Relaxed structures: In0.1875Ga0.8125As0.1875Sb0.8125/In0.125Al0.875As on InP(001)

Each layer is strained to the substrate's lattice, and an alloy is one quasirandom cell.

A superlattice of the two layers (Al20As28Ga19In9Sb20), relaxed in r2SCAN:
96
Lattice="8.3226 0 0 0 8.3226 0 0 0 35.5501" pbc="T T T"
Ga 0.059 4.172 0.746
Ga 4.092 0.021 0.826
Ga 4.115 4.139 0.796
In 0.075 8.295 0.765
Sb 6.258 4.072 2.252
Sb 6.181 0.131 2.362
Sb 2.081 4.174 2.416
Sb 2.145 8.317 2.587
In 6.175 6.228 3.926
Ga 6.308 2.142 4.009
Ga 2.012 2.153 4.08
Ga 2.141 6.177 4.07
As 8.294 2.214 5.474
Sb 4.189 2.125 5.577
Sb 0.037 6.132 5.558
Sb 4.125 6.22 5.751
In 0.007 0.118 7.02
Ga 8.249 4.064 7.132
Ga 4.157 0.071 7.189
Ga 4.269 4.105 7.265
Sb 2.071 4.109 8.676
As 6.281 4.109 8.67
Sb 6.211 0.026 8.767
Sb 2.113 0.051 8.786
Ga 6.233 6.106 10.137
Ga 6.302 2.196 10.242
Ga 2.116 6.206 10.227
Ga 2.005 2.124 10.339
As 8.301 2.193 11.688
Sb 8.311 6.137 11.704
Sb 4.167 2.116 11.789
Sb 4.196 6.215 11.828
In 8.304 0.105 13.239
Ga 0.017 4.055 13.271
Ga 4.171 0.046 13.372
Ga 4.153 4.126 13.401
Sb 6.279 4.048 14.869
Sb 2.053 4.107 14.925
Sb 2.117 0.05 14.992
Sb 6.196 0.142 14.986
Ga 2.086 6.218 16.441
In 6.213 6.219 16.525
Ga 2.021 2.107 16.624
Ga 6.304 2.14 16.65
As 0.009 2.185 18.065
Sb 0.112 6.149 18.092
Sb 4.154 2.1 18.169
Sb 4.027 6.228 18.174
In 0.039 0.087 19.635
Al 0.041 4.069 19.658
Al 4.114 8.319 19.749
Al 4.117 4.167 19.774
As 6.269 4.244 21
As 2.05 4.122 21.148
As 6.169 8.227 21.074
As 2.144 0.026 21.217
In 6.225 2.089 22.509
Al 2.067 6.225 22.505
Al 6.251 6.222 22.482
Al 2.087 2.086 22.566
As 4.163 6.225 23.854
As 8.316 6.239 23.876
As 0.079 2.076 23.973
As 4.072 2.083 23.991
Al 0.009 4.175 25.272
Al 4.15 4.182 25.261
Al 0.008 8.301 25.273
Al 4.149 8.291 25.265
As 2.092 4.172 26.619
As 6.228 4.162 26.599
As 2.078 8.306 26.638
As 6.24 8.316 26.617
Al 2.094 2.089 27.974
Al 6.227 2.089 27.968
Al 2.091 6.229 27.973
Al 6.227 6.229 27.965
As 8.319 2.171 29.295
As 0.003 6.145 29.266
As 4.154 6.248 29.334
As 4.164 2.069 29.361
Al 0.01 4.179 30.728
Al 4.156 4.176 30.689
In 0.013 8.302 30.744
Al 4.152 8.302 30.73
As 6.221 4.258 32.039
As 2.109 4.173 32.085
As 6.138 8.22 32.16
As 2.188 8.311 32.213
Al 2.112 2.115 33.475
Al 2.125 6.206 33.523
Al 6.196 6.204 33.548
In 6.206 2.111 33.551
As 0.013 6.144 34.813
As 0.133 2.166 34.888
As 4.021 2.086 34.996
As 4.144 6.231 34.983
